Relaxed structures from a DFT study of interstitial H near the interface of amorphous HfO2 on amorphous InGaZnO4

They can include metastable forms and reference structures, such as a clean host or a free molecule. Learned potentials proposed many of the starting structures, and made any amorphous part.

A periodic cell (Ga20HHf40In20O160Zn20, charge -1), relaxed in r2SCAN:
261
Lattice="11 0 0 0 11 0 0 0 26.3517" pbc="T T T"
O 7.912 1.058 0.028
O 6.077 8.388 0.071
In 1.738 9.298 0.254
O 4.373 5.7 0.406
O 5.173 0.09 0.457
O 3.464 8.256 0.647
Ga 0.849 4.331 0.711
O 10.338 5.56 0.83
In 9.571 2.14 0.936
Zn 5.247 2.037 1.024
O 0.245 7.924 1.105
O 7.619 9.797 1.504
Zn 6.985 7.509 1.603
O 7.182 5.436 1.692
In 4.849 9.575 1.832
O 0.741 10.284 1.823
In 1.872 1.038 1.937
In 9.694 9.566 1.872
O 0.705 2.82 1.95
O 1.838 5.362 1.96
Zn 7.29 0.61 2.092
O 3.651 2.154 2.185
Ga 8.999 5.516 2.227
In 3.66 6.585 2.22
O 6.659 2.434 2.325
O 8.808 7.478 2.256
Ga 0.686 6.775 2.494
O 9.286 0.798 2.624
O 9.223 3.656 2.642
O 5.371 7.759 2.775
O 3.194 10.441 2.82
Zn 2.975 3.772 2.92
Zn 6.231 4.211 2.966
O 2.02 7.838 3.114
O 4.514 4.902 3.426
O 5.841 10.872 3.383
O 10.458 5.939 3.612
Ga 1.602 9.614 3.595
Zn 4.216 0.93 3.727
In 0.104 3.844 3.797
Zn 8.169 2.474 3.904
O 10.374 9.281 3.919
O 1.216 0.618 4.081
O 7.669 6.013 4.499
In 9.133 7.614 4.521
In 10.187 0.371 4.615
O 1.994 4.02 4.573
In 5.784 7.227 4.775
Ga 6.825 10.411 4.847
O 6.742 3.327 4.986
O 3.664 6.813 4.957
O 7.309 8.688 4.952
O 8.152 0.726 5.203
O 10.175 2.639 5.192
O 3.712 1.743 5.381
O 2.06 9.437 5.443
In 3.672 4.792 5.571
Ga 7.272 4.848 5.878
In 2.006 0.643 6.106
Zn 5.389 2.218 6.071
Ga 2.995 8.011 6.138
O 5.959 0.117 6.326
O 5.653 5.639 6.325
O 9.927 7.546 6.473
O 10.957 10.766 6.51
O 4.763 8.486 6.7
Zn 0.39 8.828 6.796
Ga 10.618 3.081 6.945
Ga 7.722 1.014 7.08
O 0.079 4.797 7.405
O 8.339 4.924 7.38
O 1.829 7.467 7.44
Ga 4.869 10.159 7.472
O 0.977 1.949 7.629
O 3.273 4.502 7.604
Ga 9.765 6.124 7.583
O 6.442 2.285 7.689
Zn 5.557 6.987 7.742
O 3.132 10.74 7.717
O 9.172 2.2 7.768
O 8.448 10.618 8.046
Zn 1.74 5.628 8.087
In 10.375 0.435 8.47
O 7.202 7.292 8.703
In 7.772 3.512 8.912
O 0.578 9.572 8.858
O 5.726 10.421 9.062
Zn 2.012 2.291 9.18
Ga 4.187 4.542 9.279
O 4.501 6.464 9.272
O 10.267 6.683 9.333
In 7.566 9.218 9.272
Ga 2.368 10.011 9.259
Zn 5.48 1.403 9.421
O 3.919 2.673 9.573
O 6.065 4.495 10.049
O 3.63 8.915 10.016
O 2.403 5.393 10.139
Ga 10.896 8.341 10.072
O 2.156 0.471 10.316
O 7.137 2.007 10.265
O 10.031 0.972 10.458
Ga 3.146 7.148 10.545
O 9.029 3.984 10.561
In 6.327 6.603 10.552
O 9.275 9.03 10.632
Ga 9.637 5.701 10.777
O 1.317 2.746 10.982
O 1.387 7.902 11.087
O 6.482 8.772 11.129
Ga 4.913 9.851 11.097
In 8.186 0.59 11.311
O 5.099 0.672 11.347
Zn 0.614 0.625 11.544
In 3.4 1.818 11.58
Ga 1.703 4.404 11.646
O 8.178 6.414 11.645
Zn 6.696 3.318 11.702
O 10.995 5.213 11.924
O 4.543 6.75 11.911
O 3.495 3.896 12.161
In 9.814 3.18 12.378
In 8.55 8.423 12.553
O 0.322 9.983 12.592
O 4.206 9.408 12.781
O 7.879 2.133 12.884
Ga 4.46 5.213 12.882
Ga 1.043 8.335 12.954
O 8.122 10.496 13.065
O 10.761 1.575 13.241
O 6.18 4.505 13.181
O 2.671 1.03 13.364
O 10.385 7.49 13.375
Zn 5.49 8.204 13.427
O 2.004 6.701 13.454
O 1.21 3.937 13.613
Zn 7.763 5.772 13.684
O 7.192 7.602 13.866
Zn 10.17 10.728 13.879
O 9.382 4.566 13.978
Hf 0.208 5.715 14.1
Zn 3.268 10.318 14.14
Hf 1.417 2.133 14.442
Hf 7.418 0.969 14.616
O 4.244 5.498 14.724
O 1.832 8.852 14.756
O 5.648 2.248 15.076
Hf 2.98 7.12 15.246
O 4.707 8.192 15.31
Hf 5.669 4.229 15.381
O 8.954 10.877 15.416
O 0.668 0.328 15.531
O 8.43 2.355 15.716
O 7.337 5.202 15.693
O 6.077 10.822 15.717
O 1.649 5.653 15.834
O 2.876 2.599 15.861
O 0.098 2.799 15.945
O 10.191 6.007 15.902
O 3.344 10.707 16.061
Hf 9.186 4.257 16.171
Hf 4.51 1.247 16.509
Hf 10.004 1.15 16.561
Hf 5.852 9.021 16.727
Hf 1.282 9.744 16.662
O 7.521 8.017 16.916
O 2.402 7.865 17.137
O 10.802 8.253 17.119
O 5.391 4.281 17.337
Hf 0.581 6.394 17.42
Hf 1.758 3.341 17.468
O 10.879 4.341 17.654
O 10.469 10.596 17.823
O 5.086 7.418 17.913
O 5.846 1.466 18.025
O 8.311 4.599 17.959
Hf 6.747 6.076 18.107
Hf 9.038 8.734 18.13
O 9.325 1.967 18.302
O 3.466 2.272 18.276
O 2.24 10.258 18.331
O 2.112 5.135 18.545
O 5.097 9.923 18.488
O 7.952 10.375 18.561
O 1.019 1.977 18.666
Hf 3.47 8.578 18.879
Hf 5.224 3.203 19.131
O 8.106 7.162 19.19
Hf 9.823 3.764 19.29
O 10.608 6.151 19.315
Hf 9.666 0.413 19.632
Hf 6.309 0.245 19.729
Hf 2.551 0.848 19.684
O 5.835 5.294 19.697
O 1.754 7.76 19.732
O 9.995 8.904 19.963
O 6.847 2.479 20.142
O 4.558 1.245 20.371
Hf 1.394 5.749 20.362
H 5.407 7.834 20.39
O 8.638 4.765 20.53
O 0.509 0.156 20.599
O 4.47 7.652 20.582
O 3.004 9.917 20.602
O 0.428 4.025 20.715
O 9.674 2.202 20.769
O 4.17 3.789 20.785
O 8.103 0.161 20.915
Hf 9.27 6.675 20.908
Hf 0.792 9.119 21.045
O 2.269 1.98 21.386
O 5.979 9.882 21.41
Hf 4.697 5.6 21.645
Hf 7.581 3.479 21.724
O 0.188 7.008 21.746
O 7.889 7.806 21.825
Hf 0.374 2.238 21.882
O 2.618 5.996 21.928
Hf 4.138 2.297 22.324
O 6.544 5.141 22.298
Hf 4.17 9.283 22.305
Hf 7.921 9.759 22.382
O 10.087 9.524 22.546
O 2.097 8.698 22.598
O 4.053 0.228 22.85
O 6.174 2.396 22.848
O 8.983 5.645 22.841
O 5.09 7.381 23.057
O 4.16 4.263 23.203
O 8.742 2.868 23.262
O 0.609 0.802 23.432
O 0.425 3.398 23.507
Hf 1.534 6.971 23.458
Hf 7.264 6.711 23.555
O 8.527 0.087 23.986
O 7.267 8.751 24.088
O 3.263 2.105 24.285
Hf 9.686 4.426 24.358
Hf 10.405 10.399 24.375
O 3.977 9.277 24.502
O 6.13 0.303 24.563
Hf 7.315 1.997 24.591
O 0.107 6.014 24.59
O 2.966 6.321 24.662
Hf 4.131 0.252 24.916
O 5.897 5.834 24.866
O 0.631 8.605 24.868
Hf 1.196 2.04 25
Hf 3.989 4.339 25.194
O 8.494 6.351 25.228
Hf 4.594 7.411 25.315
O 8.194 3.644 25.567
O 5.548 3.043 25.714
Hf 7.284 10.019 25.779
O 10.798 0.774 25.893
O 10.722 3.308 25.897
Hf 10.16 7.262 25.873
O 9.311 9.237 25.887
O 2.24 3.685 25.989
O 2.378 0.381 26.101
Zn 6.828 4.838 26.264

A periodic cell (Ga20HHf40In20O160Zn20, charge -1), relaxed in r2SCAN:
261
Lattice="11 0 0 0 11 0 0 0 26.3517" pbc="T T T"
O 7.944 1.074 0.024
O 6.086 8.397 0.086
In 1.737 9.288 0.288
O 4.413 5.727 0.414
O 5.189 0.11 0.489
Ga 0.805 4.335 0.723
O 3.475 8.261 0.674
O 10.291 5.55 0.807
In 9.595 2.107 0.979
Zn 5.244 2.066 1.051
O 0.224 7.916 1.116
O 7.621 9.813 1.496
Zn 6.97 7.484 1.601
O 7.175 5.423 1.654
O 0.736 10.279 1.844
In 4.861 9.585 1.855
In 9.685 9.556 1.887
In 1.871 1.037 1.953
O 0.692 2.819 1.962
O 1.818 5.374 1.952
Zn 7.284 0.616 2.086
O 3.641 2.16 2.202
Ga 8.981 5.509 2.224
In 3.658 6.587 2.235
O 8.791 7.473 2.247
O 6.66 2.433 2.352
Ga 0.683 6.787 2.512
O 9.283 0.78 2.645
O 9.213 3.654 2.653
O 5.373 7.76 2.782
O 3.196 10.444 2.833
Zn 2.958 3.78 2.924
Zn 6.23 4.222 2.962
O 2.021 7.846 3.119
O 4.507 4.904 3.419
O 5.843 10.875 3.396
O 10.445 5.943 3.607
Ga 1.603 9.621 3.608
Zn 4.221 0.938 3.737
In 0.091 3.851 3.81
Zn 8.155 2.476 3.922
O 10.366 9.273 3.928
O 1.211 0.621 4.088
O 7.661 6.009 4.483
In 9.125 7.612 4.523
In 10.179 0.369 4.621
O 1.983 4.043 4.575
In 5.784 7.237 4.78
Ga 6.824 10.416 4.862
O 6.729 3.336 4.996
O 3.666 6.82 4.957
O 7.309 8.692 4.963
O 8.145 0.734 5.214
O 10.168 2.639 5.198
O 3.703 1.757 5.384
O 2.064 9.443 5.451
In 3.675 4.794 5.57
Ga 7.269 4.856 5.877
In 2.005 0.653 6.109
Zn 5.374 2.238 6.081
Ga 2.999 8.016 6.141
O 5.95 0.129 6.335
O 5.654 5.652 6.326
O 9.927 7.548 6.469
O 10.958 10.758 6.501
O 4.76 8.503 6.708
Zn 0.396 8.822 6.793
Ga 10.608 3.087 6.949
Ga 7.701 1.027 7.089
O 0.074 4.801 7.409
O 8.336 4.933 7.379
O 1.83 7.468 7.437
Ga 4.863 10.174 7.486
O 0.971 1.954 7.625
O 3.273 4.509 7.603
Ga 9.762 6.131 7.582
O 6.424 2.302 7.697
Zn 5.559 7.001 7.737
O 3.13 10.76 7.725
O 9.158 2.207 7.763
O 8.432 10.622 8.038
Zn 1.737 5.632 8.082
In 10.369 0.429 8.435
O 7.205 7.301 8.694
In 7.769 3.522 8.911
O 0.582 9.579 8.85
O 5.72 10.444 9.078
Zn 1.991 2.312 9.187
Ga 4.182 4.559 9.275
O 4.5 6.482 9.265
O 10.267 6.701 9.325
In 7.554 9.228 9.271
Ga 2.363 10.034 9.267
Zn 5.457 1.431 9.441
O 3.897 2.702 9.602
O 6.06 4.503 10.05
O 3.626 8.942 10.025
O 2.408 5.416 10.131
Ga 10.89 8.36 10.069
O 2.146 0.497 10.319
O 7.144 2.003 10.251
O 10.058 0.965 10.404
In 6.319 6.616 10.539
Ga 3.143 7.173 10.536
O 9.038 3.995 10.553
O 9.263 9.041 10.617
Ga 9.632 5.717 10.761
O 1.283 2.793 10.969
O 1.385 7.918 11.075
O 6.463 8.773 11.121
Ga 4.914 9.887 11.099
In 8.245 0.624 11.293
O 5.064 0.714 11.353
Zn 0.609 0.591 11.535
In 3.36 1.85 11.614
Ga 1.688 4.442 11.63
O 8.173 6.435 11.621
Zn 6.707 3.309 11.693
O 10.996 5.261 11.914
O 4.542 6.774 11.906
O 3.44 3.927 12.214
In 9.866 3.202 12.363
In 8.551 8.431 12.547
O 0.269 9.948 12.566
O 4.228 9.459 12.797
O 7.902 2.149 12.86
Ga 4.444 5.245 12.881
Ga 1.048 8.339 12.95
O 8.031 10.482 12.989
O 10.721 1.508 13.133
O 6.17 4.507 13.161
O 2.578 1.044 13.364
O 2.02 6.718 13.427
O 10.377 7.505 13.387
Zn 5.509 8.232 13.406
O 1.084 3.909 13.629
Zn 7.739 5.767 13.624
O 9.309 4.599 13.933
O 7.194 7.58 13.869
Zn 10.163 10.702 13.888
Hf 0.219 5.746 14.094
Zn 3.275 10.37 14.155
Hf 7.312 0.93 14.525
Hf 1.29 2.093 14.478
O 4.266 5.507 14.725
O 5.525 2.145 14.836
O 1.86 8.877 14.751
Hf 3.015 7.174 15.232
Hf 5.622 4.122 15.312
O 4.733 8.247 15.295
O 8.841 10.785 15.342
O 0.559 0.289 15.517
O 10.677 2.663 15.678
O 6.042 10.789 15.735
O 8.156 2.271 15.765
O 1.672 5.747 15.769
O 2.643 2.555 15.925
O 7.25 5.099 15.872
O 10.189 5.938 15.892
Hf 9.252 4.105 16.043
O 3.287 10.794 16.079
Hf 9.821 1.047 16.529
Hf 4.528 1.32 16.502
Hf 5.889 9.018 16.712
Hf 1.344 9.788 16.69
O 7.608 8.068 16.913
O 4.899 3.564 17.037
O 10.866 8.233 17.097
O 2.503 7.904 17.166
Hf 0.61 6.346 17.38
O 0.16 4.208 17.482
O 5.297 6.968 17.599
Hf 2.054 3.397 17.666
O 10.526 10.593 17.815
O 8.682 4.561 17.892
Hf 7.241 6.01 17.88
O 5.852 1.255 18.049
Hf 9.145 8.809 18.107
O 9.42 1.948 18.298
H 4.8 6.461 18.262
O 3.474 2.037 18.355
O 2.243 10.292 18.399
O 2.263 5.248 18.517
O 5.16 9.595 18.53
O 8.006 10.438 18.53
O 1.074 2.19 18.921
Hf 3.389 8.535 19.032
Hf 5.33 3.062 19.095
O 6.154 4.906 19.051
O 8.368 7.144 19.127
Hf 10.155 3.704 19.231
O 10.742 6.013 19.282
Hf 9.729 0.414 19.67
O 1.513 7.913 19.71
Hf 6.373 0.159 19.774
Hf 2.587 0.813 19.773
O 9.971 9.109 19.97
O 6.929 2.352 20.163
O 3.895 6.908 20.175
O 4.627 1.193 20.438
O 8.784 4.642 20.419
Hf 1.589 5.917 20.352
O 0.6 0.169 20.647
O 3.167 9.847 20.635
O 4.338 3.817 20.74
O 9.809 2.2 20.761
O 0.598 4.129 20.779
O 8.151 0.126 20.944
Hf 9.353 6.518 20.878
Hf 0.686 9.155 21.143
O 6.016 9.817 21.438
O 2.368 1.994 21.469
Hf 7.651 3.501 21.663
Hf 4.557 5.654 21.729
O 0.167 7.031 21.75
O 8.041 7.753 21.813
Hf 0.47 2.335 21.892
O 6.526 5.209 22.063
O 2.482 5.851 22.141
Hf 4.217 2.322 22.335
Hf 4.198 9.335 22.383
Hf 7.96 9.693 22.374
O 2.119 8.694 22.613
O 10.126 9.512 22.592
O 8.93 5.493 22.774
O 4.098 0.26 22.906
O 6.24 2.455 22.869
O 5.021 7.4 22.894
O 8.817 2.817 23.206
O 4.154 4.251 23.231
O 0.618 0.827 23.458
Hf 7.261 6.673 23.467
Hf 1.509 6.984 23.509
O 0.467 3.425 23.56
O 8.532 0.056 23.989
O 7.199 8.721 24.047
O 3.29 2.125 24.338
Hf 9.687 4.404 24.347
Hf 10.425 10.417 24.413
Hf 7.403 1.965 24.532
O 4.011 9.297 24.546
O 6.144 0.331 24.588
O 0.07 6.023 24.593
O 2.955 6.371 24.725
O 5.869 5.871 24.787
O 0.621 8.627 24.907
Hf 4.149 0.291 24.973
Hf 1.205 2.041 25.023
O 8.489 6.372 25.131
Hf 3.95 4.346 25.218
Hf 4.599 7.43 25.351
O 8.134 3.675 25.462
O 5.504 3.113 25.782
Hf 7.286 10.018 25.772
O 10.82 0.755 25.931
O 10.682 3.283 25.915
Hf 10.123 7.261 25.877
O 9.287 9.23 25.875
O 2.206 3.707 26.013
O 2.387 0.377 26.135
Zn 6.751 4.814 26.231

A periodic cell (Ga20HHf40In20O160Zn20, charge +1), relaxed in HSE06:
261
Lattice="11 0 0 0 11 0 0 0 26.3517" pbc="T T T"
O 7.979 1.094 0.033
O 6.077 8.449 0.115
In 1.708 9.327 0.293
O 5.177 0.158 0.544
O 4.354 5.819 0.458
Ga 0.79 4.319 0.737
O 3.443 8.32 0.703
O 10.341 5.595 0.873
In 9.651 2.051 0.978
Zn 5.202 2.088 1.095
O 0.169 7.971 1.135
O 7.691 9.818 1.484
O 7.176 5.407 1.64
Zn 6.952 7.461 1.588
In 4.852 9.596 1.85
In 9.698 9.526 1.911
O 0.731 10.296 1.888
Zn 7.269 0.62 2.035
In 1.887 1.033 1.969
O 0.691 2.805 1.986
O 1.81 5.36 1.976
Ga 8.973 5.502 2.235
O 3.614 2.165 2.274
In 3.615 6.636 2.262
O 8.754 7.449 2.314
O 6.618 2.421 2.424
Ga 0.631 6.765 2.472
O 9.259 0.834 2.691
O 9.219 3.666 2.669
O 5.359 7.767 2.785
Zn 2.936 3.81 2.923
Zn 6.201 4.237 2.927
O 3.202 10.438 2.861
O 1.963 7.829 3.114
O 5.864 10.852 3.4
O 4.494 4.915 3.461
O 10.442 5.933 3.632
Ga 1.617 9.616 3.601
Zn 4.238 0.923 3.752
In 0.082 3.857 3.812
Zn 8.132 2.457 3.887
O 10.304 9.281 3.953
O 1.212 0.613 4.118
O 7.639 5.995 4.523
In 9.101 7.594 4.531
In 10.185 0.371 4.62
O 1.971 4.054 4.592
In 5.788 7.219 4.759
O 3.675 6.87 4.93
Ga 6.841 10.396 4.861
O 7.287 8.665 4.987
O 6.747 3.303 5.051
O 8.165 0.694 5.247
O 10.204 2.638 5.207
O 3.727 1.71 5.421
O 2.049 9.436 5.442
In 3.621 4.875 5.552
Ga 7.238 4.839 5.903
In 2.011 0.625 6.107
Zn 5.411 2.182 6.088
Ga 3 8.035 6.138
O 5.966 0.099 6.335
O 5.622 5.654 6.306
O 9.908 7.497 6.466
O 10.954 10.737 6.497
O 4.747 8.495 6.719
Zn 0.379 8.784 6.768
Ga 10.626 3.05 6.955
Ga 7.716 0.989 7.103
O 0.056 4.763 7.439
O 8.311 4.908 7.401
O 1.815 7.422 7.375
Ga 4.866 10.163 7.483
O 0.991 1.922 7.603
O 3.288 4.526 7.561
Ga 9.75 6.093 7.591
O 6.454 2.262 7.713
Zn 5.538 6.991 7.738
O 3.122 10.715 7.707
O 9.178 2.176 7.768
Zn 1.729 5.611 8.094
O 8.432 10.597 8.068
In 10.377 0.375 8.414
O 7.171 7.308 8.695
O 0.586 9.531 8.828
In 7.791 3.472 8.924
O 5.728 10.431 9.056
Zn 2.009 2.275 9.173
Ga 4.19 4.553 9.254
O 4.491 6.454 9.264
O 10.226 6.671 9.331
In 7.535 9.215 9.279
Ga 2.355 10.012 9.263
Zn 5.477 1.419 9.47
O 3.913 2.716 9.569
O 6.093 4.503 10.003
O 3.613 8.923 10.019
O 2.385 5.415 10.107
Ga 10.879 8.333 10.057
O 2.143 0.489 10.279
O 7.17 1.97 10.271
O 10.107 0.903 10.358
In 6.306 6.618 10.541
Ga 3.138 7.154 10.543
O 8.979 3.979 10.622
O 9.257 9.022 10.59
Ga 9.59 5.704 10.782
O 1.331 2.789 10.945
O 1.371 7.905 11.056
O 6.447 8.775 11.086
Ga 4.896 9.873 11.1
O 4.996 0.701 11.307
In 8.363 0.72 11.348
Zn 0.641 0.607 11.544
In 3.349 1.879 11.597
Ga 1.672 4.443 11.622
O 8.148 6.458 11.615
Zn 6.8 3.386 11.675
O 10.97 5.248 11.908
O 4.531 6.756 11.877
O 3.428 3.946 12.201
In 9.876 3.276 12.492
In 8.568 8.468 12.528
O 0.268 9.939 12.547
O 4.236 9.463 12.796
O 7.945 2.206 12.868
Ga 4.443 5.248 12.882
Ga 1.047 8.332 12.941
O 7.986 10.514 12.931
O 10.722 1.526 13.113
O 6.18 4.548 13.144
O 2.555 1.06 13.325
O 2.006 6.715 13.409
O 10.371 7.514 13.374
Zn 5.541 8.313 13.47
O 1.041 3.913 13.611
Zn 7.724 5.827 13.693
O 7.231 7.655 13.853
Zn 10.268 10.709 13.937
O 9.299 4.653 13.993
Hf 0.206 5.768 14.125
Zn 3.269 10.396 14.139
Hf 7.33 0.945 14.517
Hf 1.307 2.106 14.489
O 4.271 5.498 14.725
O 1.884 8.881 14.733
O 5.537 2.162 14.796
Hf 3.03 7.175 15.214
Hf 5.642 4.12 15.301
O 4.759 8.248 15.322
O 8.874 10.824 15.3
O 0.585 0.307 15.509
O 8.18 2.305 15.746
O 10.714 2.696 15.707
O 1.65 5.765 15.745
O 6.051 10.842 15.72
O 7.228 5.195 15.846
O 2.669 2.583 15.917
O 10.187 5.953 15.937
Hf 9.234 4.143 16.125
O 3.299 10.833 16.057
Hf 9.838 1.071 16.525
Hf 4.585 1.324 16.487
Hf 1.408 9.783 16.695
O 7.685 8.073 16.838
Hf 5.939 9.024 16.751
O 5.038 3.53 17.046
O 2.549 7.855 17.132
O 10.936 8.233 17.094
Hf 0.642 6.338 17.402
O 0.065 4.208 17.539
Hf 1.95 3.3 17.664
Hf 7.155 6.21 17.793
O 5.335 7.31 17.801
O 10.556 10.593 17.787
O 8.524 4.608 17.928
O 5.891 1.267 18.06
Hf 9.211 8.808 18.082
O 9.398 1.956 18.283
O 3.495 2.061 18.359
O 2.33 10.195 18.389
O 2.23 5.15 18.495
O 8.048 10.407 18.488
O 5.199 9.725 18.56
O 1.075 1.989 18.833
Hf 3.596 8.329 18.942
Hf 5.297 2.992 19.116
O 5.955 5.076 19.051
O 8.355 7.173 19.094
H 5.178 5.649 19.216
Hf 10.038 3.726 19.265
O 10.739 6.022 19.301
Hf 9.791 0.404 19.641
O 1.638 7.818 19.645
Hf 6.386 0.104 19.734
Hf 2.635 0.721 19.737
O 10.044 9.052 19.938
O 6.946 2.467 20.157
O 3.917 6.723 20.207
Hf 1.61 5.853 20.344
O 4.674 1.194 20.419
O 8.75 4.694 20.472
O 0.664 0.113 20.635
O 3.228 9.734 20.608
O 9.868 2.161 20.721
O 0.6 4.065 20.713
O 4.412 3.815 20.809
O 8.186 0.099 20.887
Hf 9.358 6.579 20.858
Hf 0.81 9.089 21.048
O 2.406 1.964 21.422
O 6.046 9.82 21.443
Hf 7.58 3.565 21.704
O 0.202 7.038 21.715
O 8.027 7.764 21.812
Hf 0.511 2.296 21.858
Hf 4.508 5.642 21.883
O 6.5 5.25 22.136
O 2.43 5.789 22.176
Hf 7.993 9.703 22.347
Hf 4.219 2.305 22.356
Hf 4.222 9.351 22.375
O 2.132 8.686 22.613
O 10.146 9.507 22.567
O 8.933 5.545 22.801
O 4.146 0.266 22.919
O 6.25 2.451 22.911
O 5.004 7.433 22.918
O 8.846 2.819 23.131
O 4.131 4.206 23.311
O 0.647 0.816 23.451
O 0.469 3.393 23.545
Hf 7.269 6.707 23.498
Hf 1.498 6.992 23.5
O 8.561 0.069 23.971
O 7.227 8.746 24.048
Hf 9.709 4.382 24.288
O 3.26 2.073 24.353
Hf 10.466 10.393 24.36
Hf 7.492 1.908 24.477
O 6.166 0.341 24.642
O 0.067 6.019 24.591
O 3.998 9.321 24.565
O 2.954 6.401 24.724
O 5.853 5.931 24.83
O 0.643 8.624 24.919
Hf 4.164 0.292 24.998
Hf 1.211 2.04 25.012
O 8.481 6.396 25.181
Hf 3.915 4.412 25.289
O 8.116 3.668 25.356
Hf 4.573 7.475 25.383
O 9.313 9.228 25.836
Hf 7.335 10.007 25.765
O 10.841 0.747 25.917
O 5.417 3.227 25.924
O 10.661 3.295 25.931
Hf 10.129 7.263 25.863
O 2.19 3.7 26.039
O 2.397 0.373 26.188
Zn 6.779 4.795 26.192
